Relaxed structures: R-3m RbDyO2(10-14) on Ia-3 Dy2O3(110)

6 cells of RbDyO2(10-14) on 2 of Dy2O3(110), with [1-210] along [001]; the film is strained by +1.6% and −1.8% in the plane and +0.5% along its normal. The learned potential PET-MAD placed the film on the substrate, for up to three pairs of terminations. DFT then relaxed up to 6 Å on each side of the interface, with the rest of the substrate held and the rest of the film rigid, and the same atoms of each slab alone.

The interface (128 Dy, 216 O and 48 Rb atoms), relaxed in r2SCAN+rVV10:
392
Lattice="6.1025 8.6302 0 -12.205 8.6302 0 0 0 51.2" pbc="T T F"
O 0.855 4.252 6.613
O -2.197 12.883 6.613
O -8.381 10.965 6.674
O 0.773 10.965 6.674
O -2.51 5.915 6.831
Dy -7.895 8.844 6.8
Dy 1.259 8.844 6.8
O -5.561 14.545 6.831
O -6.71 6.97 6.871
O 2.444 6.97 6.871
Dy 1.538 2.22 6.98
Dy -4.55 6.518 7.009
Dy 4.603 6.518 7.009
Dy -1.514 10.85 6.98
O -0.663 1.954 7.183
Dy -1.242 4.162 7.157
O -9.94 8.647 7.222
O -0.786 8.647 7.222
O -3.714 10.584 7.183
Dy -4.293 12.792 7.157
Dy -7.433 5.336 8.324
Dy 1.72 5.336 8.324
O -5.121 5.219 8.601
Dy -1.712 7.254 8.638
O -3.91 7.819 8.562
O 5.244 7.819 8.562
O -6.963 9.442 8.623
O 2.191 9.442 8.623
O -8.172 13.849 8.601
Dy -4.764 15.884 8.638
Dy -7.804 11.621 8.714
Dy 1.349 11.621 8.714
O 2.08 3.1 8.899
O -2.562 3.377 8.859
O -0.466 5.39 8.859
O -0.971 11.73 8.899
O -5.613 12.008 8.859
O -3.517 14.021 8.859
Dy -1.689 1.255 8.964
Dy -4.74 9.885 8.964
O -7.102 6.427 10.35
O 2.052 6.427 10.35
O -9.888 8.53 10.275
O -0.734 8.53 10.275
Dy -4.781 6.618 10.394
Dy 4.372 6.618 10.394
O -0.462 2.306 10.539
O -3.514 10.936 10.539
Dy -1.512 4.323 10.614
Dy -7.633 8.63 10.626
Dy 1.521 8.63 10.626
Dy -4.564 12.954 10.614
O -2.577 6.33 10.678
O -5.628 14.96 10.678
Dy -10.474 10.652 10.842
Dy -1.32 10.652 10.842
O -8.157 10.84 10.842
O 0.997 10.84 10.842
O -5.364 8.703 10.937
O 3.79 8.703 10.937
Dy -10.483 7.412 12.239
Dy -1.329 7.412 12.239
O -2.576 3.229 12.315
O -5.106 5.572 12.325
O -5.628 11.86 12.315
O -8.157 14.202 12.325
O -0.475 5.247 12.403
O -3.526 13.878 12.403
Dy -1.329 1.357 12.48
Dy -7.431 5.672 12.48
Dy 1.722 5.672 12.48
Dy -4.38 9.987 12.48
O 2.054 3.459 12.556
O -8.301 7.831 12.634
O 0.852 7.831 12.634
O -11.353 9.435 12.645
O -2.199 9.435 12.645
O -0.997 12.089 12.556
Dy -4.774 3.375 12.72
Dy -7.825 12.006 12.72
O -5.25 8.624 14.028
O 3.904 8.624 14.028
Dy -1.722 4.454 14.107
O -2.324 6.708 14.117
Dy -4.774 13.084 14.107
O -5.375 15.338 14.117
Dy 1.526 2.158 14.348
Dy -4.577 6.473 14.348
Dy 4.577 6.473 14.348
O -8.427 10.47 14.26
O 0.727 10.47 14.26
Dy -1.526 10.788 14.348
O -0.727 2.476 14.437
O -3.779 11.106 14.437
O -6.83 6.237 14.579
O 2.324 6.237 14.579
Dy -7.431 8.491 14.589
Dy 1.722 8.491 14.589
O -3.904 4.321 14.668
O -6.955 12.951 14.668
Dy -1.329 0.94 15.976
Dy -4.38 9.57 15.976
O 2.199 3.51 16.052
O -0.852 5.114 16.062
O -11.208 9.486 16.14
O -2.054 9.486 16.14
O -0.852 12.14 16.052
O -3.904 13.744 16.062
Dy -1.722 7.273 16.217
Dy -7.825 11.588 16.217
Dy 1.329 11.588 16.217
Dy -4.774 15.904 16.217
O -8.679 7.698 16.293
O 0.475 7.698 16.293
O -4.048 7.374 16.371
O 5.106 7.374 16.371
O -6.577 9.716 16.382
O 2.576 9.716 16.382
Dy -7.825 5.533 16.457
Dy 1.329 5.533 16.457
Dy 1.329 2.297 17.844
O -3.779 4.233 17.765
Dy -1.722 10.927 17.844
O -6.83 12.863 17.765
O -0.997 2.112 17.854
O -4.048 10.743 17.854
O -6.577 6.612 17.997
O 2.576 6.612 17.997
Dy -1.526 4.315 18.085
Dy -7.628 8.63 18.085
Dy 1.526 8.63 18.085
Dy -4.577 12.945 18.085
O -8.679 10.648 18.174
O 0.475 10.648 18.174
Dy -4.38 6.334 18.326
O -2.054 6.518 18.316
Dy -7.431 14.964 18.326
O -5.106 15.148 18.316
O 0.727 4.397 18.405
O -2.324 13.028 18.405
Dy -4.353 3.112 19.722
O -2.07 9.826 19.74
Dy -7.472 11.696 19.723
O 0.457 7.526 19.768
O -8.678 7.586 19.834
O -11.202 9.934 19.822
Dy -7.383 5.739 19.921
O -6.602 9.535 19.921
O 2.596 9.554 19.88
Dy -4.413 9.922 19.902
Dy -1.309 1.393 19.987
Dy 1.712 5.65 19.955
O -4.039 7.742 20.026
O 5.134 7.796 20.005
O -5.232 5.122 20.118
O -5.287 12.123 20.071
O -8.307 13.746 20.106
O -2.177 3.535 20.166
Dy -1.753 7.643 20.18
Dy -10.87 7.753 20.184
Dy 1.279 8.733 21.516
O 0.717 10.956 21.537
O -2.205 13.005 21.458
O 0.803 4.346 21.58
O -8.406 10.99 21.603
Dy -1.53 10.796 21.721
O -5.329 14.789 21.745
O -2.3 6.128 21.781
Dy 4.551 6.504 21.822
O -6.738 6.835 21.833
Dy -7.845 8.762 21.751
Dy 1.522 2.187 21.916
Dy -4.539 6.475 21.933
O 2.322 6.809 21.852
O -3.78 10.603 21.928
Dy -4.364 12.797 21.872
O -0.777 1.887 22.14
O -0.881 8.662 22.1
O -10.068 8.677 22.195
Dy -1.4 4.107 22.28
Dy -7.359 5.22 23.259
Dy 1.714 5.275 23.41
O -8.239 13.848 23.443
O -5.173 5.025 23.466
O 5.271 7.844 23.506
O -3.769 8.005 23.479
Dy -1.671 7.377 23.595
O 1.898 9.132 23.643
Dy -4.82 15.829 23.597
O -6.822 9.63 23.701
Dy 1.144 11.468 23.687
O -1.105 11.651 23.701
Dy -7.755 11.799 23.676
O -5.281 12.225 23.742
O 2.168 3.154 23.781
Dy 4.003 9.552 23.815
Dy -4.727 9.976 23.818
O -2.692 3.06 23.872
O -0.476 5.499 23.878
O -8.905 6.479 23.969
O -0.858 7.907 25.623
Rb 4.375 6.39 25.828
O -5.05 15.019 25.75
Dy 1.333 8.577 25.918
O 1.148 10.882 25.876
O -7.206 11.955 25.866
Rb 0.36 0.797 25.994
Rb -1.808 10.628 26.016
Dy -4.937 12.731 25.992
Rb -4.032 7.537 26.142
O -9.173 9.124 26.118
O 3.631 9.256 26.067
O -4.67 10.355 26.061
Dy -2.78 3.028 26.236
Rb -5.914 4.89 26.225
O -2.846 5.18 26.247
Dy -0.69 5.583 26.158
O 1.561 6.226 26.179
Dy -8.935 6.907 26.189
Dy -7.09 9.688 26.159
Rb 2.248 3.374 26.357
O -2.725 13.248 26.43
O -0.569 3.355 26.481
O -6.757 7.484 26.469
O 1.405 8.469 28.191
O -4.868 12.639 28.3
O -0.602 5.628 28.44
O -6.822 9.812 28.387
O -2.746 2.687 28.466
O -8.901 6.894 28.489
Rb -1.561 8.296 28.537
Dy 1.573 6.183 28.62
Dy 3.587 9.052 28.629
Dy -4.623 10.398 28.65
Rb -7.643 12.615 28.623
Rb -5.655 15.492 28.568
Dy -0.507 3.309 28.718
Dy -6.68 7.513 28.713
Rb 0.462 11.146 28.656
Dy -2.628 13.262 28.666
Rb -3.561 5.45 28.808
Rb -9.695 9.677 28.759
O -0.332 0.994 28.915
O 3.752 6.776 28.926
O -4.434 8.144 28.946
O -2.42 10.983 28.939
O 1.7 3.887 28.973
O -6.469 5.24 28.952
O -0.502 3.232 30.962
O 1.532 6.108 30.962
O -6.604 7.547 30.962
O 3.567 8.985 30.962
O -4.57 10.423 30.962
O -2.536 13.3 30.962
Dy -0.309 0.94 31.229
Rb -3.356 3.099 31.231
Dy 1.725 3.817 31.229
Dy -6.411 5.255 31.229
Rb -1.322 5.975 31.231
Dy 3.76 6.693 31.229
Rb -9.459 7.414 31.231
Dy -4.377 8.132 31.229
Rb 0.712 8.852 31.231
Rb -7.424 10.29 31.231
Dy -2.343 11.008 31.229
Rb -5.39 13.167 31.231
O -4.181 5.84 31.496
O -2.147 8.716 31.496
O -10.283 10.155 31.496
O -0.113 11.593 31.496
O -8.249 13.031 31.496
O -6.215 15.908 31.496
O -0.254 0.899 33.529
O 1.78 3.775 33.529
O -6.356 5.214 33.529
O 3.815 6.652 33.529
O -4.322 8.09 33.529
O -2.288 10.967 33.529
Rb -1.074 3.642 33.797
Dy -4.129 5.799 33.795
Rb 0.96 6.519 33.797
Rb -7.176 7.957 33.797
Dy -2.095 8.675 33.795
Rb 2.995 9.396 33.797
Dy -10.231 10.114 33.795
Rb -5.142 10.834 33.797
Dy -0.061 11.552 33.795
Dy -8.197 12.991 33.795
Rb -3.108 13.711 33.797
Dy -6.163 15.867 33.795
O -3.933 3.507 34.063
O -1.899 6.383 34.063
O -10.035 7.822 34.063
O 0.136 9.26 34.063
O -8.001 10.698 34.063
O -5.967 13.575 34.063
O -4.074 5.757 36.096
O -2.04 8.634 36.096
O -10.176 10.072 36.096
O -0.006 11.511 36.096
O -8.142 12.949 36.096
O -6.108 15.826 36.096
Rb -0.826 1.309 36.364
Dy -3.881 3.466 36.362
Rb 1.208 4.186 36.364
Rb -6.928 5.625 36.364
Dy -1.847 6.343 36.362
Rb 3.243 7.063 36.364
Dy -9.983 7.781 36.362
Rb -4.894 8.501 36.364
Dy 0.187 9.219 36.362
Dy -7.949 10.658 36.362
Rb -2.86 11.378 36.364
Dy -5.915 13.534 36.362
O -1.651 4.05 36.63
O 0.384 6.927 36.63
O -7.753 8.366 36.63
O 2.418 9.804 36.63
O -5.719 11.242 36.63
O -3.685 14.119 36.63
O -3.826 3.425 38.663
O -1.792 6.301 38.663
O -9.928 7.74 38.663
O 0.243 9.178 38.663
O -7.894 10.616 38.663
O -5.86 13.493 38.663
Dy -1.599 4.01 38.929
Rb -4.646 6.168 38.931
Dy 0.435 6.886 38.929
Dy -7.701 8.325 38.929
Rb -2.612 9.045 38.931
Dy 2.47 9.763 38.929
Rb -10.748 10.483 38.931
Dy -5.667 11.201 38.929
Rb -0.578 11.922 38.931
Rb -8.714 13.36 38.931
Dy -3.633 14.078 38.929
Rb -6.68 16.237 38.931
O -1.403 1.717 39.197
O 0.632 4.594 39.197
O -7.505 6.032 39.197
O 2.666 7.471 39.197
O -5.471 8.909 39.197
O -3.437 11.786 39.197
O -1.561 3.985 41.22
O 0.473 6.861 41.22
O -7.664 8.3 41.22
O 2.507 9.738 41.22
O -5.629 11.176 41.22
O -3.595 14.053 41.22
Dy -1.413 1.722 41.525
Rb -4.374 3.821 41.536
Dy 0.621 4.598 41.525
Dy -7.515 6.037 41.525
Rb -2.34 6.698 41.536
Dy 2.656 7.475 41.525
Rb -10.476 8.137 41.536
Dy -5.481 8.913 41.525
Rb -0.306 9.575 41.536
Rb -8.442 11.013 41.536
Dy -3.447 11.79 41.525
Rb -6.408 13.89 41.536
O 0.847 2.281 41.758
O 2.881 5.158 41.758
O -5.256 6.596 41.758
O 4.915 8.035 41.758
O -3.221 9.473 41.758
O -1.187 12.35 41.758
O -1.317 1.652 43.8
O 0.717 4.529 43.8
O -7.419 5.967 43.8
O 2.751 7.405 43.8
O -5.385 8.844 43.8
O -3.351 11.72 43.8
Dy 0.972 2.194 43.924
Dy 3.006 5.071 43.924
Dy -5.13 6.509 43.924
Dy 5.04 7.948 43.924
Dy -3.096 9.386 43.924
Dy -1.062 12.263 43.924
O -5.036 4.282 44.199
O -3.002 7.159 44.199
O -11.138 8.597 44.199
O -0.967 10.035 44.199
O -9.104 11.474 44.199
O -7.07 14.351 44.199
Rb -2.112 4.383 44.506
Rb -0.078 7.26 44.506
Rb -8.214 8.698 44.506
Rb 1.956 10.136 44.506
Rb -6.18 11.575 44.506
Rb -4.146 14.452 44.506

The strained slab of R-3m RbDyO2(10-14) alone (48 Dy, 96 O and 48 Rb atoms), relaxed in r2SCAN+rVV10:
192
Lattice="6.1025 8.6302 0 -12.205 8.6302 0 0 0 32" pbc="T T F"
Rb 0.189 0.589 6.658
Rb 2.223 3.466 6.655
Rb -5.913 4.905 6.66
Rb 4.257 6.343 6.663
Rb -3.879 7.781 6.659
Rb -1.845 10.658 6.657
O -2.986 4.99 6.917
O -0.952 7.867 6.917
O -9.088 9.305 6.916
O 1.083 10.744 6.917
O -7.054 12.182 6.917
O -5.02 15.059 6.917
Dy -2.887 2.763 7.187
Dy -0.853 5.639 7.187
Dy -8.99 7.078 7.187
Dy 1.181 8.516 7.187
Dy -6.955 9.955 7.187
Dy -4.921 12.832 7.187
O -0.612 3.312 7.295
O 1.422 6.189 7.295
O -6.714 7.627 7.295
O 3.456 9.065 7.295
O -4.68 10.504 7.295
O -2.646 13.38 7.295
O -2.765 2.677 9.337
O -0.731 5.554 9.337
O -8.868 6.992 9.337
O 1.303 8.431 9.337
O -6.834 9.869 9.336
O -4.8 12.746 9.337
Dy -0.504 3.235 9.573
Rb -3.637 5.452 9.583
Dy 1.53 6.112 9.573
Dy -6.606 7.55 9.573
Rb -1.603 8.329 9.583
Dy 3.564 8.989 9.573
Rb -9.74 9.768 9.583
Dy -4.572 10.427 9.573
Rb 0.431 11.206 9.583
Rb -7.706 12.644 9.583
Dy -2.538 13.304 9.573
Rb -5.671 15.521 9.584
O -0.357 0.974 9.85
O 1.677 3.851 9.85
O -6.459 5.289 9.849
O 3.712 6.727 9.849
O -4.425 8.166 9.85
O -2.391 11.043 9.85
O -0.509 3.237 11.883
O 1.525 6.114 11.883
O -6.612 7.553 11.883
O 3.559 8.991 11.883
O -4.577 10.429 11.883
O -2.543 13.306 11.883
Dy -0.316 0.946 12.15
Rb -3.363 3.104 12.152
Dy 1.718 3.822 12.15
Dy -6.419 5.261 12.15
Rb -1.329 5.981 12.152
Dy 3.752 6.699 12.15
Rb -9.466 7.42 12.152
Dy -4.384 8.137 12.15
Rb 0.705 8.858 12.152
Rb -7.432 10.296 12.152
Dy -2.35 11.014 12.15
Rb -5.397 13.173 12.152
O -4.188 5.845 12.418
O -2.154 8.722 12.418
O -10.291 10.161 12.418
O -0.12 11.599 12.418
O -8.257 13.037 12.418
O -6.223 15.914 12.418
O -0.261 0.904 14.45
O 1.773 3.781 14.45
O -6.364 5.22 14.45
O 3.807 6.658 14.45
O -4.329 8.096 14.45
O -2.295 10.973 14.45
Rb -1.081 3.648 14.719
Dy -4.136 5.804 14.717
Rb 0.953 6.525 14.719
Rb -7.184 7.963 14.719
Dy -2.102 8.681 14.717
Rb 2.987 9.402 14.719
Dy -10.239 10.12 14.717
Rb -5.149 10.84 14.719
Dy -0.068 11.558 14.717
Dy -8.205 12.996 14.717
Rb -3.115 13.717 14.719
Dy -6.171 15.873 14.717
O -3.94 3.512 14.985
O -1.906 6.389 14.985
O -10.043 7.827 14.985
O 0.128 9.266 14.985
O -8.009 10.704 14.985
O -5.974 13.581 14.985
O -4.081 5.763 17.017
O -2.047 8.64 17.017
O -10.184 10.078 17.017
O -0.013 11.517 17.017
O -8.15 12.955 17.017
O -6.115 15.832 17.017
Rb -0.833 1.315 17.285
Dy -3.888 3.471 17.284
Rb 1.201 4.192 17.285
Rb -6.936 5.63 17.285
Dy -1.854 6.348 17.284
Rb 3.235 7.069 17.285
Dy -9.991 7.787 17.284
Rb -4.901 8.507 17.285
Dy 0.18 9.225 17.284
Dy -7.957 10.663 17.284
Rb -2.867 11.384 17.285
Dy -5.922 13.54 17.284
O -1.658 4.056 17.551
O 0.376 6.933 17.551
O -7.761 8.371 17.551
O 2.41 9.81 17.551
O -5.726 11.248 17.551
O -3.692 14.125 17.551
O -3.833 3.43 19.584
O -1.799 6.307 19.584
O -9.936 7.745 19.584
O 0.235 9.184 19.584
O -7.902 10.622 19.584
O -5.867 13.499 19.584
Dy -1.606 4.015 19.85
Rb -4.653 6.174 19.852
Dy 0.428 6.892 19.85
Dy -7.708 8.33 19.85
Rb -2.619 9.051 19.852
Dy 2.462 9.769 19.85
Rb -10.756 10.489 19.852
Dy -5.674 11.207 19.85
Rb -0.585 11.928 19.852
Rb -8.722 13.366 19.852
Dy -3.64 14.084 19.85
Rb -6.687 16.243 19.852
O -1.41 1.723 20.118
O 0.624 4.6 20.118
O -7.512 6.038 20.118
O 2.658 7.477 20.118
O -5.478 8.915 20.118
O -3.444 11.792 20.118
O -1.569 3.99 22.142
O 0.466 6.867 22.142
O -7.671 8.305 22.142
O 2.5 9.744 22.142
O -5.637 11.182 22.142
O -3.603 14.059 22.142
Dy -1.42 1.727 22.446
Dy 0.614 4.604 22.446
Dy -7.523 6.043 22.446
Dy 2.648 7.481 22.446
Dy -5.488 8.919 22.446
Dy -3.454 11.796 22.446
Rb -4.381 3.827 22.457
Rb -2.347 6.704 22.457
Rb -10.484 8.142 22.457
Rb -0.313 9.581 22.457
Rb -8.45 11.019 22.457
Rb -6.415 13.896 22.457
O 0.84 2.287 22.68
O 2.874 5.164 22.68
O -5.263 6.602 22.68
O 4.908 8.041 22.68
O -3.229 9.479 22.68
O -1.195 12.356 22.68
O -1.324 1.657 24.721
O 0.71 4.534 24.721
O -7.427 5.973 24.721
O 2.744 7.411 24.721
O -5.393 8.849 24.721
O -3.358 11.726 24.721
Dy 0.965 2.2 24.845
Dy 2.999 5.077 24.845
Dy -5.138 6.515 24.845
Dy 5.033 7.953 24.845
Dy -3.104 9.392 24.845
Dy -1.069 12.268 24.845
O -5.043 4.288 25.12
O -3.009 7.164 25.12
O -11.146 8.603 25.12
O -0.975 10.041 25.12
O -9.111 11.479 25.12
O -7.077 14.356 25.12
Rb -2.119 4.389 25.427
Rb -0.085 7.266 25.427
Rb -8.222 8.704 25.427
Rb 1.949 10.142 25.427
Rb -6.188 11.581 25.427
Rb -4.153 14.457 25.427
